Relaxed point defects in InGaSnO5 (P2/m)

Each is one defect in a periodic cell, named by the atoms that it adds and removes. Nearby atoms may have rearranged, and its site needn't be the most stable one. Unless it was free, the lattice is the bulk crystal's, which may come from another functional.

O in place of one Sn atom (Ga12In12O61Sn11, charge -2), loosely relaxed in r2SCAN:
96
Lattice="0 -9.6495 0 -10.9106 0 0.0083 1.8767 0 -11.695" pbc="T T T"
Sn 1.87 -9.648 -11.685
Sn 1.868 -6.435 -11.689
O -7.07 -6.435 -11.393
O -7.057 -3.204 -11.43
O -7.065 -0.002 -11.366
In -5.867 -8.032 -10.797
In -5.868 -4.814 -10.783
In -5.871 -1.617 -10.767
O -2.341 -8.033 -10.712
O -2.336 -4.824 -10.702
O -2.3 -1.617 -10.689
O -9.203 -8.047 -10.328
O -9.211 -4.822 -10.341
O -9.209 -1.621 -10.333
O -4.645 -9.641 -9.93
O -4.677 -6.443 -9.899
Ga -2.812 -6.425 -9.899
O -4.659 -3.194 -9.894
Ga -2.799 -3.219 -9.889
Ga -2.772 -0.002 -9.928
O -6.734 -4.725 -8.805
O -6.743 -8.052 -8.67
Ga -8.601 -8.034 -8.555
Ga -8.562 -4.835 -8.579
Ga -8.602 -1.615 -8.583
O -6.742 -1.569 -8.644
O -1.929 -6.423 -8.268
O -1.907 -3.208 -8.257
O -1.95 -0.002 -8.267
In -5.433 -9.624 -7.858
O -9.241 -6.417 -7.868
In -5.509 -6.408 -7.755
O -9.139 -3.224 -7.78
O -9.149 -0.013 -7.808
In -5.523 -3.223 -7.745
O -4.173 -8.006 -7.491
O -4.151 -4.797 -7.528
O -4.186 -1.614 -7.478
Sn -2.243 -8.032 -6.944
Sn -2.235 -4.826 -6.927
Sn -2.246 -1.609 -6.939
O -0.295 -8.022 -6.424
O -6.892 -5.948 -6.384
O -0.234 -4.835 -6.397
O -0.235 -1.577 -6.404
O -6.589 -3.089 -5.947
Sn -9.963 -9.589 -5.829
O -6.174 -9.574 -5.837
Sn -9.877 -6.446 -5.832
Sn 0.922 -3.196 -5.844
O -2.526 -6.438 -5.673
O -2.449 -3.209 -5.664
O -2.509 -0.006 -5.682
O -8.811 -8.05 -5.416
O -8.803 -1.574 -5.328
O -6.076 -8.273 -5.233
O -8.907 -4.758 -5.152
Sn -6.818 -4.866 -4.75
Sn -6.822 -1.584 -4.581
O -4.79 -4.859 -4.42
O -4.951 -8.197 -4.252
O -4.816 -1.66 -4.204
In -3.616 -6.464 -3.884
O 0.064 -6.438 -3.913
In -3.562 -3.271 -3.865
O 0.069 -3.194 -3.898
In -3.527 -0.087 -3.854
O 0.047 0.001 -3.904
O -7.137 -6.245 -3.375
O -7.058 -3.265 -3.37
O -7.307 -0.271 -3.221
Ga -0.462 -8.033 -3.115
Ga -0.435 -4.828 -3.112
Ga -0.436 -1.599 -3.078
O -2.347 -8.064 -3.044
O -2.298 -4.857 -3.009
O -2.288 -1.646 -2.978
O -4.39 -6.465 -1.813
Ga -6.314 -6.447 -1.825
O -4.371 -3.259 -1.763
Ga -6.293 -0.026 -1.776
O -4.383 -0.012 -1.766
Ga -6.269 -3.246 -1.712
O 0.129 -8.046 -1.356
O 0.162 -4.833 -1.357
O 0.171 -1.603 -1.337
O -6.648 -8.051 -0.934
In -3.193 -8.056 -0.905
O -6.602 -4.85 -0.856
In -3.181 -4.849 -0.901
In -3.187 -1.631 -0.893
O -6.561 -1.646 -0.826
O -1.986 -6.452 -0.311
O -1.974 -3.234 -0.314
O -1.985 -0.012 -0.305
Sn 0.001 -3.227 -0.002

O in place of one Sn atom (Ga12In12O61Sn11, charge -4), loosely relaxed in r2SCAN:
96
Lattice="0 -9.6495 0 -10.9106 0 0.0083 1.8767 0 -11.695" pbc="T T T"
Sn 1.871 -6.422 -11.656
O -7.018 -9.641 -11.502
O -7.031 -3.221 -11.451
O -7.04 -6.409 -11.422
In -5.878 -8.031 -10.816
In -5.844 -4.813 -10.841
In -5.878 -1.602 -10.824
O -2.329 -8.035 -10.675
O -2.361 -4.801 -10.699
O -2.329 -1.58 -10.701
O -9.124 -8.047 -10.371
O -9.18 -4.799 -10.351
O -9.129 -1.613 -10.397
O -4.656 -9.646 -9.995
O -4.647 -6.417 -10.017
O -4.65 -3.2 -10.002
Ga -2.778 -9.638 -9.856
Ga -2.78 -6.416 -9.885
Ga -2.779 -3.186 -9.89
O -6.714 -8.017 -8.705
O -6.725 -4.835 -8.718
O -6.719 -1.625 -8.723
Ga -8.61 -8.11 -8.565
Ga -8.587 -4.853 -8.603
Ga -8.615 -1.584 -8.589
O -1.877 -6.381 -8.279
O -1.935 -3.173 -8.257
O -1.905 -0.01 -8.218
In -5.468 -9.628 -7.852
O -9.157 -6.452 -7.859
In -5.444 -6.415 -7.873
In -5.472 -3.215 -7.874
O -9.145 -0.027 -7.936
O -9.085 -3.248 -7.83
O -4.103 -8.007 -7.731
O -4.124 -4.801 -7.653
O -4.168 -1.604 -7.618
Sn -2.203 -4.785 -6.957
Sn -2.238 -7.995 -6.92
Sn -2.3 -1.549 -6.851
O -0.22 -1.957 -6.606
O -0.205 -4.85 -6.356
O -0.414 -7.93 -6.236
O -6.296 -6.411 -5.983
O -6.368 -3.254 -5.995
O -6.38 -0.002 -5.989
Sn 0.935 -6.567 -5.865
O -2.943 -9.533 -5.765
Sn -9.819 -3.277 -5.807
O -2.697 -6.345 -5.724
O -2.638 -3.23 -5.702
O -8.653 -7.925 -5.416
O -8.705 -4.924 -5.37
O -0.769 -1.176 -5.431
O -8.693 -1.778 -5.289
Sn -6.824 -8.04 -4.766
Sn -6.74 -4.84 -4.75
Sn -6.821 -1.61 -4.763
O -4.904 -1.615 -4.083
O -4.926 -8.009 -4.033
O -4.852 -4.806 -4.037
O 0.144 -6.396 -3.864
O 0.167 -3.266 -3.9
In -3.595 -9.627 -3.812
In -3.554 -6.424 -3.836
In -3.539 -3.192 -3.822
O 0.369 -9.571 -3.447
O -7.111 -6.405 -3.412
O -7.095 -3.256 -3.418
Ga -0.389 -1.529 -3.351
O -7.102 0 -3.423
Ga -0.396 -8.026 -3.131
Ga -0.412 -4.815 -3.093
O -2.292 -8.002 -3.007
O -2.277 -4.808 -2.977
O -2.29 -1.582 -3.017
Ga -6.238 -9.644 -1.801
Ga -6.217 -6.433 -1.806
Ga -6.216 -3.213 -1.805
O -4.359 -9.637 -1.691
O -4.349 -6.426 -1.69
O -4.347 -3.193 -1.699
O 0.084 -1.66 -1.399
O 0.095 -7.942 -1.309
O 0.15 -4.828 -1.331
O -6.66 -8.032 -0.983
O -6.635 -4.821 -0.986
O -6.661 -1.609 -0.991
In -3.133 -8.024 -0.862
In -3.162 -4.809 -0.858
In -3.108 -1.594 -0.882
O -1.965 -9.629 -0.262
O -2.004 -6.404 -0.201
O -1.992 -3.22 -0.225
Sn -10.877 -0.003 -0.095
Sn -10.9 -3.194 -0.033

O in place of one Sn atom (Ga12In12O61Sn11, charge +3, atomic moments summing to 0.9 μB), loosely relaxed in r2SCAN:
96
Lattice="0 -9.6495 0 -10.9106 0 0.0083 1.8767 0 -11.695" pbc="T T T"
Sn 1.834 -3.178 -11.648
O -7.122 -3.074 -11.306
O -7.125 -6.49 -11.129
O -2.277 -8.071 -10.741
In -5.719 -7.941 -10.714
In -5.899 -4.806 -10.742
O -2.268 -4.838 -10.734
In -5.705 -1.683 -10.711
O -2.348 -1.611 -10.733
O -8.457 -0.113 -10.637
O -9.195 -4.821 -10.39
O -9.159 -8.616 -10.258
O -9.205 -1.323 -10.205
O -4.682 -9.64 -10.022
O -4.574 -6.38 -9.909
Ga -2.689 -6.438 -9.915
O -4.595 -3.274 -9.915
Ga -2.705 -3.249 -9.908
Ga -2.751 -0.006 -9.914
O -6.676 -8.092 -8.72
O -6.709 -4.817 -8.679
O -6.668 -1.592 -8.712
Ga -8.569 -4.861 -8.641
Ga -8.505 -8.101 -8.481
Ga -8.484 -1.614 -8.416
O -1.891 -6.442 -8.255
O -1.895 -3.225 -8.254
O -1.92 -0.01 -8.272
O -9.122 -6.476 -7.857
In -5.421 -6.425 -7.787
O -9.11 -3.24 -7.826
In -5.426 -3.236 -7.774
O -9.031 -0.025 -7.658
In -5.436 -0.003 -7.748
O -4.147 -8.052 -7.509
O -4.152 -1.61 -7.507
O -4.156 -4.828 -7.418
Sn -2.212 -8.044 -6.938
Sn -2.213 -4.836 -6.927
Sn -2.216 -1.618 -6.945
O -0.194 -4.818 -6.475
O -0.199 -8.054 -6.444
O -0.209 -1.606 -6.393
O -6.567 -6.455 -6.038
O -6.563 -3.202 -6.021
O -6.559 -0.001 -5.996
Sn 0.943 -6.432 -5.886
Sn -9.945 -3.226 -5.878
Sn -9.957 -9.641 -5.802
O -2.448 -6.447 -5.664
O -2.436 -3.216 -5.659
O -2.444 -0.009 -5.677
O -8.796 -8.022 -5.269
O -8.783 -4.831 -5.33
O -8.792 -1.62 -5.279
Sn -6.783 -4.835 -4.774
Sn -6.784 -8.035 -4.735
Sn -6.791 -1.611 -4.731
O -4.841 -4.854 -4.265
O -4.833 -8.042 -4.21
O -4.85 -1.605 -4.204
O 0.043 -6.371 -4.014
O 0.104 -3.201 -3.958
In -3.558 -9.644 -3.904
O 0.073 -9.619 -3.928
In -3.541 -6.437 -3.872
In -3.598 -3.244 -3.907
O -7.085 -9.644 -3.41
O -7.087 -6.426 -3.426
O -7.113 -3.233 -3.434
Ga -0.55 -1.6 -3.337
Ga -0.389 -7.97 -3.103
Ga -0.438 -4.798 -3.146
O -2.296 -4.819 -2.965
O -2.354 -1.62 -3.003
O -2.269 -8.068 -2.946
Ga -6.256 -9.637 -1.765
Ga -6.281 -6.417 -1.764
O -4.448 -3.293 -1.763
Ga -6.329 -3.245 -1.768
O -4.356 -9.646 -1.686
O -4.4 -6.427 -1.735
O -10.424 -7.727 -1.545
O 0.202 -4.668 -1.392
O 0 -1.555 -1.431
O -0.558 -0.225 -1.125
In -3.324 -1.707 -0.96
O -6.752 -1.595 -0.962
O -6.752 -8.047 -0.946
In -3.179 -8.012 -0.943
In -3.122 -4.853 -0.895
O -6.8 -4.835 -0.937
O -1.699 -0.221 -0.417
O -1.908 -6.502 -0.266
O -1.995 -3.16 -0.253
Sn -10.826 -6.376 -0.202

O in place of one Sn atom (Ga12In12O61Sn11, charge +1, atomic moments summing to 0.9 μB), loosely relaxed in r2SCAN:
96
Lattice="0 -9.6495 0 -10.9106 0 0.0083 1.8767 0 -11.695" pbc="T T T"
Sn 1.778 -3.235 -11.531
O -7.015 -6.395 -11.374
O -7.12 -3.145 -11.415
O -7.325 -9.484 -11.302
O -8.626 -9.421 -10.762
O -2.282 -8.067 -10.75
In -5.818 -7.955 -10.762
In -5.883 -4.767 -10.789
In -5.925 -1.594 -10.763
O -2.308 -1.585 -10.761
O -2.335 -4.829 -10.748
O -9.015 -8.074 -10.303
O -9.206 -4.975 -10.346
O 1.417 -1.957 -10.103
O -4.701 -9.636 -10.003
O -4.648 -3.183 -9.955
Ga -2.76 -3.213 -9.954
O -4.61 -6.402 -9.923
Ga -2.739 -6.434 -9.931
Ga -2.808 -0.006 -9.938
O -6.696 -8.04 -8.67
O -6.729 -4.821 -8.697
O -6.759 -1.581 -8.708
Ga -8.597 -4.858 -8.601
Ga -8.635 -1.672 -8.569
Ga -8.522 -8.068 -8.437
O -1.922 -6.434 -8.274
O -1.948 -3.215 -8.286
O -1.963 -0.009 -8.292
O -9.127 -6.457 -7.755
In -5.446 -6.415 -7.811
In -5.492 -3.209 -7.829
In -5.483 -0.001 -7.804
O -9.052 -3.293 -7.674
O -9.107 -0.031 -7.741
O -4.18 -8.049 -7.482
O -4.188 -4.803 -7.451
O -4.199 -1.603 -7.474
Sn -2.238 -8.047 -6.963
Sn -2.242 -4.819 -6.951
Sn -2.245 -1.617 -6.965
O -0.23 -8.048 -6.445
O -0.237 -4.817 -6.424
O -0.232 -1.619 -6.409
O -6.579 -9.642 -6.012
O -6.572 -6.441 -6.027
O -6.563 -3.205 -6.017
Sn 0.909 -6.43 -5.836
Sn -9.964 -3.229 -5.829
Sn 0.927 -0.002 -5.849
O -2.482 -6.442 -5.698
O -2.474 -3.211 -5.682
O -2.462 -0.006 -5.696
O -8.815 -8.04 -5.283
O -8.822 -4.841 -5.234
O -8.818 -1.601 -5.247
Sn -6.808 -4.822 -4.762
Sn -6.8 -8.037 -4.742
Sn -6.805 -1.603 -4.746
O -4.861 -4.843 -4.27
O -4.85 -8.049 -4.207
O -4.868 -1.592 -4.208
O 0.008 -6.388 -3.976
O 0.05 -9.622 -3.948
In -3.557 -6.432 -3.903
In -3.605 -3.233 -3.903
O 0.091 -3.19 -3.904
In -3.552 -0.003 -3.912
O -7.069 -9.64 -3.408
O -7.117 -6.43 -3.434
O -7.114 -3.21 -3.431
Ga -0.515 -1.572 -3.228
Ga -0.43 -8.01 -3.074
Ga -0.458 -4.801 -3.09
O -2.353 -1.635 -3.061
O -2.314 -8.068 -2.976
O -2.325 -4.831 -3.015
Ga -6.226 -9.642 -1.76
Ga -6.316 -6.409 -1.771
O -4.43 -6.415 -1.784
Ga -6.301 -3.192 -1.767
O -4.428 -3.221 -1.779
O -4.298 -0.012 -1.67
O -10.527 -7.832 -1.506
O 0.134 -4.72 -1.341
O -0.138 -1.506 -1.329
In -3.228 -7.977 -0.977
O -6.728 -4.801 -0.966
O -6.676 -8.044 -0.948
In -3.184 -4.863 -0.929
In -3.171 -1.678 -0.941
O -6.751 -1.568 -0.948
O -1.132 -0.567 -0.923
O -1.96 -6.513 -0.311
O -2.038 -3.268 -0.327
Sn -10.841 -6.454 -0.158

O in place of one Sn atom (Ga12In12O61Sn11, charge -1, atomic moments summing to 0.9 μB), loosely relaxed in r2SCAN:
96
Lattice="0 -9.6495 0 -10.9106 0 0.0083 1.8767 0 -11.695" pbc="T T T"
O -7.069 -6.425 -11.374
O -7.066 -3.209 -11.375
O -7.063 -0.005 -11.372
In -5.87 -8.036 -10.813
In -5.876 -4.813 -10.755
In -5.874 -1.612 -10.756
O -2.33 -8.034 -10.722
O -2.329 -4.815 -10.709
O -2.311 -1.614 -10.707
O -9.221 -4.82 -10.356
O -9.204 -8.039 -10.345
O -9.208 -1.606 -10.347
O -4.642 -9.637 -9.924
O -4.66 -6.44 -9.913
Ga -2.787 -6.423 -9.92
O -4.667 -3.198 -9.869
Ga -2.8 -3.213 -9.901
Ga -2.767 -0.001 -9.937
O -6.732 -8.044 -8.687
O -6.751 -4.774 -8.695
Ga -8.595 -8.025 -8.581
Ga -8.608 -4.812 -8.61
Ga -8.609 -1.594 -8.597
O -6.744 -1.567 -8.623
O -1.958 -6.419 -8.265
O -1.936 -3.199 -8.256
O -1.972 -0.005 -8.264
In -5.439 -9.613 -7.868
O -9.141 -9.644 -7.813
O -9.176 -6.407 -7.842
In -5.464 -6.407 -7.832
O -9.155 -3.205 -7.806
In -5.512 -3.204 -7.73
O -4.173 -4.792 -7.484
O -4.193 -8.012 -7.438
O -4.213 -1.59 -7.413
Sn -2.252 -8.034 -6.942
Sn -2.243 -4.817 -6.927
Sn -2.252 -1.605 -6.928
O -0.297 -8.027 -6.457
O -0.233 -4.834 -6.41
O -0.229 -1.58 -6.406
O -6.711 -6.228 -6.21
O -6.597 -3.168 -5.93
Sn 0.935 -3.202 -5.866
Sn -9.961 -9.592 -5.838
O -6.264 -9.482 -5.835
Sn -9.923 -6.462 -5.844
O -2.515 -6.431 -5.673
O -2.448 -3.209 -5.659
O -2.494 0.001 -5.672
O -8.84 -8.043 -5.382
O -8.838 -4.792 -5.283
O -8.783 -1.582 -5.348
O -6.207 -8.28 -5.086
Sn -6.818 -4.879 -4.689
Sn -6.833 -1.618 -4.579
O -4.946 -8.162 -4.386
O -4.805 -4.856 -4.366
O -4.827 -1.647 -4.261
In -3.574 -6.428 -3.874
O 0.053 -6.429 -3.923
In -3.568 -3.255 -3.869
O 0.109 -3.207 -3.913
In -3.531 -0.086 -3.861
O 0.046 -0.005 -3.915
O -7.166 -6.269 -3.342
O -7.074 -3.27 -3.343
O -7.277 -0.268 -3.24
O -2.359 -8.057 -3.07
Ga -0.46 -8.036 -3.129
Ga -0.429 -4.821 -3.109
Ga -0.43 -1.611 -3.094
O -2.29 -4.835 -3.007
O -2.287 -1.646 -2.996
O -4.387 -6.462 -1.822
Ga -6.306 -6.442 -1.799
O -4.374 -3.246 -1.77
Ga -6.298 -0.034 -1.769
O -4.386 -0.006 -1.798
Ga -6.266 -3.246 -1.689
O 0.138 -8.041 -1.374
O 0.178 -4.824 -1.361
O 0.181 -1.607 -1.352
O -6.641 -8.056 -0.931
In -3.189 -8.052 -0.917
In -3.174 -4.837 -0.904
In -3.18 -1.623 -0.904
O -6.604 -4.846 -0.835
O -6.577 -1.644 -0.82
O -1.981 -6.446 -0.335
O -1.971 -3.224 -0.323
O -1.979 -0.005 -0.335
Sn -0.003 -9.644 -0.01
Sn -0.004 -6.434 -0.014
Sn -0.001 -3.216 -0.011

O in place of one Sn atom (Ga12In12O61Sn11, charge -3, atomic moments summing to 0.9 μB), loosely relaxed in r2SCAN:
96
Lattice="0 -9.6495 0 -10.9106 0 0.0083 1.8767 0 -11.695" pbc="T T T"
Sn 1.863 -6.432 -11.654
O -7.057 -9.643 -11.417
O -7.056 -6.412 -11.399
O -7.051 -3.225 -11.414
In -5.884 -8.026 -10.81
In -5.857 -4.816 -10.823
In -5.88 -1.605 -10.819
O -2.342 -8.017 -10.728
O -2.345 -4.792 -10.733
O -2.347 -1.581 -10.744
O -9.201 -1.632 -10.36
O -9.192 -8.029 -10.338
O -9.216 -4.811 -10.329
O -4.666 -9.636 -9.994
O -4.644 -6.415 -9.993
O -4.648 -3.205 -9.998
Ga -2.795 -9.624 -9.931
Ga -2.774 -6.401 -9.926
Ga -2.78 -3.186 -9.93
O -6.728 -7.998 -8.708
O -6.739 -4.83 -8.715
O -6.744 -1.627 -8.733
Ga -8.603 -4.838 -8.583
Ga -8.626 -1.577 -8.574
Ga -8.623 -8.092 -8.545
O -1.928 -9.645 -8.297
O -1.904 -6.364 -8.305
O -1.902 -3.156 -8.29
In -5.516 -9.615 -7.871
In -5.426 -6.408 -7.862
In -5.51 -3.22 -7.879
O -9.154 -0.018 -7.921
O -9.14 -6.437 -7.82
O -9.135 -3.229 -7.798
O -4.129 -8.025 -7.635
O -4.124 -4.772 -7.614
O -4.232 -1.599 -7.632
Sn -2.218 -7.992 -6.954
Sn -2.198 -4.783 -6.958
Sn -2.36 -1.554 -6.998
O -0.2 -4.812 -6.36
O -0.28 -1.745 -6.402
O -0.366 -7.942 -6.348
O -6.358 -6.41 -6.008
O -6.43 -3.256 -6.016
O -6.434 -0.015 -6.011
O -2.76 -9.615 -5.788
Sn -9.963 -6.573 -5.841
Sn -9.821 -3.281 -5.771
O -2.63 -6.351 -5.727
O -2.546 -3.162 -5.725
O -8.685 -7.949 -5.311
O -8.725 -4.928 -5.316
O -8.723 -1.769 -5.253
O -0.536 -1.079 -5.21
Sn -6.815 -8.045 -4.779
Sn -6.736 -4.841 -4.756
Sn -6.82 -1.618 -4.775
O -4.868 -8.039 -4.168
O -4.811 -4.804 -4.154
O -4.86 -1.618 -4.191
In -3.556 -6.437 -3.862
O 0.112 -6.424 -3.868
O 0.16 -3.286 -3.86
In -3.526 -3.196 -3.859
In -3.564 0.001 -3.86
O 0.354 -9.599 -3.498
O -7.046 -6.411 -3.412
O -7.061 -3.255 -3.419
O -7.068 -0.011 -3.431
Ga -0.333 -1.591 -3.162
Ga -0.39 -8.04 -3.095
Ga -0.42 -4.848 -3.073
O -2.284 -8.028 -3.019
O -2.284 -4.819 -2.994
O -2.253 -1.603 -3.014
Ga -6.229 -6.437 -1.775
Ga -6.226 -3.216 -1.788
Ga -6.239 -0.001 -1.795
O -4.361 -9.644 -1.739
O -4.36 -6.433 -1.734
O -4.357 -3.199 -1.739
O 0.134 -7.985 -1.293
O 0.162 -4.835 -1.316
O 0.151 -1.65 -1.332
O -6.672 -8.044 -0.971
O -6.648 -4.823 -0.967
O -6.674 -1.609 -0.981
In -3.14 -8.031 -0.902
In -3.163 -4.815 -0.902
In -3.127 -1.602 -0.913
O -1.975 -9.64 -0.288
O -1.996 -6.412 -0.265
O -1.987 -3.222 -0.276
Sn -0.003 -3.213 0.001
Sn 0.002 0.001 -0.013

O in place of one In atom (Ga12In11O61Sn12, charge +1), loosely relaxed in r2SCAN:
96
Lattice="0 -9.6495 0 -10.9106 0 0.0083 1.8767 0 -11.695" pbc="T T T"
O -7.078 -9.648 -11.39
O -7.038 -6.441 -11.424
O -7.038 -3.206 -11.425
In -5.904 -4.823 -10.793
In -5.901 -8.069 -10.715
O -2.273 -8.029 -10.721
O -2.3 -4.823 -10.702
In -5.901 -1.578 -10.714
O -2.272 -1.618 -10.72
O 1.659 -8.035 -10.365
O -9.236 -4.823 -10.376
O 1.659 -1.611 -10.364
O -4.605 -9.648 -10.029
Ga -2.781 -9.648 -9.995
Ga -2.796 -6.438 -9.966
Ga -2.796 -3.209 -9.966
O -4.653 -6.439 -9.859
O -4.653 -3.205 -9.859
O -6.801 -7.906 -8.751
O -6.802 -1.74 -8.751
O -6.813 -4.823 -8.715
Ga -8.607 -8.034 -8.615
Ga -8.672 -4.821 -8.629
Ga -8.608 -1.609 -8.615
O -2.013 0.001 -8.262
O -2.099 -6.495 -8.233
O -2.099 -3.153 -8.233
In -5.631 -6.44 -7.867
In -5.631 -3.206 -7.866
O -9.153 -9.646 -7.792
O -9.188 -6.419 -7.782
O -9.189 -3.224 -7.782
O -5.034 -0.003 -7.479
O -4.311 -4.824 -7.406
O -4.361 -8.498 -7.229
O -4.358 -1.158 -7.232
Sn -2.107 -8.069 -6.901
Sn -2.354 -4.824 -6.915
Sn -2.108 -1.579 -6.9
O -0.159 -8.052 -6.418
O -0.303 -4.824 -6.395
O -0.16 -1.595 -6.417
O -6.558 -6.434 -6.008
O -6.559 -3.216 -6.008
O -6.688 -0.001 -6.031
Sn -9.862 -9.648 -5.827
Sn -9.953 -6.411 -5.844
Sn -9.954 -3.236 -5.843
O -2.561 -6.491 -5.712
O -2.56 -3.158 -5.711
O -2.369 -9.648 -5.646
O -8.788 -4.824 -5.27
O -8.779 -8.012 -5.245
O -8.779 -1.635 -5.246
Sn -6.762 -8.042 -4.743
Sn -6.747 -4.824 -4.743
Sn -6.762 -1.608 -4.742
O -4.779 -8.06 -4.383
O -4.78 -1.589 -4.38
O -4.796 -4.824 -4.281
O 0.089 -6.433 -3.944
O 0.089 -3.215 -3.943
O 0.133 0.001 -3.938
In -3.553 -6.438 -3.836
In -3.554 -3.21 -3.835
In -3.525 0.001 -3.842
O -7.03 -9.648 -3.404
O -7.034 -6.436 -3.419
O -7.035 -3.212 -3.418
Ga -0.408 -8.046 -3.108
Ga -0.423 -4.824 -3.102
Ga -0.408 -1.601 -3.108
O -2.274 -8.041 -3.033
O -2.282 -4.824 -3.045
O -2.273 -1.606 -3.033
O -4.378 -6.44 -1.769
O -4.378 -3.208 -1.767
O -4.376 0.001 -1.78
Ga -6.264 -6.441 -1.725
Ga -6.264 -3.208 -1.725
Ga -6.264 0 -1.698
O 0.191 -8.047 -1.373
O 0.208 -4.824 -1.378
O 0.191 -1.601 -1.373
O -6.681 -8.035 -0.916
In -3.134 -8.038 -0.916
O -6.65 -4.825 -0.919
In -3.145 -4.824 -0.912
O -6.681 -1.613 -0.916
In -3.134 -1.609 -0.916
O -1.948 -6.426 -0.367
O -1.948 -3.222 -0.367
O -1.966 -9.648 -0.342
Sn -0.002 -9.648 -0.007
Sn -10.888 -6.438 -0.019
Sn -10.888 -3.209 -0.019

O in place of one In atom (Ga12In11O61Sn12, charge -1), loosely relaxed in r2SCAN:
96
Lattice="0 -9.6495 0 -10.9106 0 0.0083 1.8767 0 -11.695" pbc="T T T"
O -7.039 -6.436 -11.412
O -7.04 -3.212 -11.412
O -7.078 0.001 -11.408
In -5.882 -8.07 -10.701
O -2.234 -8.03 -10.681
In -5.892 -4.823 -10.748
O -2.297 -4.824 -10.721
In -5.883 -1.579 -10.702
O -2.234 -1.617 -10.681
O 1.661 -8.036 -10.359
O 1.66 -1.611 -10.358
O -9.213 -4.824 -10.349
O -4.553 -0.001 -10.275
Ga -2.773 -6.437 -9.954
Ga -2.773 -3.211 -9.954
Ga -2.781 -9.648 -9.899
O -4.633 -6.421 -9.872
O -4.632 -3.226 -9.873
O -6.798 -7.906 -8.757
O -6.798 -1.739 -8.758
O -6.77 -4.823 -8.673
Ga -8.594 -8.037 -8.601
Ga -8.618 -4.824 -8.593
Ga -8.594 -1.612 -8.601
O -1.805 0 -8.286
O -2.05 -6.44 -8.238
O -2.048 -3.21 -8.238
O -9.183 -9.648 -7.798
In -5.552 -6.516 -7.838
O -9.197 -6.424 -7.776
O -9.198 -3.223 -7.776
In -5.551 -3.126 -7.838
O -4.127 -8.41 -7.69
O -4.126 -1.246 -7.687
O -4.319 -4.822 -7.37
O -4.729 -9.647 -7.139
Sn -2.162 -8.076 -6.942
Sn -2.353 -4.825 -6.916
Sn -2.162 -1.572 -6.942
O -0.198 -8.049 -6.401
O -0.309 -4.824 -6.384
O -0.198 -1.598 -6.401
O -6.575 -6.453 -6.016
O -6.575 -3.195 -6.016
O -6.896 -9.648 -5.949
Sn -9.866 -9.648 -5.822
Sn 0.914 -6.415 -5.843
Sn 0.914 -3.232 -5.843
O -2.417 -9.648 -5.661
O -2.543 -6.481 -5.703
O -2.541 -3.169 -5.704
O -8.812 -4.824 -5.284
O -8.86 -7.979 -5.165
O -8.86 -1.668 -5.166
Sn -6.765 -4.824 -4.776
Sn -6.802 -8.069 -4.732
Sn -6.802 -1.577 -4.732
O -4.81 -8.046 -4.374
O -4.81 -1.602 -4.374
O -4.822 -4.823 -4.258
In -3.577 -9.648 -3.869
O 0.099 -9.648 -3.922
In -3.573 -6.446 -3.853
O 0.045 -6.421 -3.922
In -3.573 -3.202 -3.854
O 0.045 -3.225 -3.922
O -7.063 -6.42 -3.428
O -7.063 -3.227 -3.429
O -7.037 -9.647 -3.325
Ga -0.44 -8.046 -3.104
Ga -0.458 -4.823 -3.085
Ga -0.441 -1.601 -3.105
O -2.303 -8.046 -3.02
O -2.314 -4.824 -3.031
O -2.304 -1.601 -3.02
O -4.393 -6.44 -1.762
O -4.393 -3.208 -1.763
O -4.392 0.001 -1.75
Ga -6.284 -6.428 -1.746
Ga -6.284 -3.22 -1.746
Ga -6.28 0.001 -1.631
O 0.19 -8.037 -1.374
O 0.199 -4.824 -1.367
O 0.19 -1.612 -1.374
O -6.704 -8.002 -0.92
In -3.159 -8.041 -0.9
O -6.668 -4.824 -0.917
In -3.162 -4.824 -0.923
O -6.704 -1.647 -0.92
In -3.159 -1.606 -0.9
O -1.948 -6.423 -0.376
O -1.949 -3.225 -0.376
O -1.95 0.001 -0.385
Sn -10.891 -6.438 -0.005
Sn -10.891 -3.21 -0.005
Sn 0.002 0 -0.012
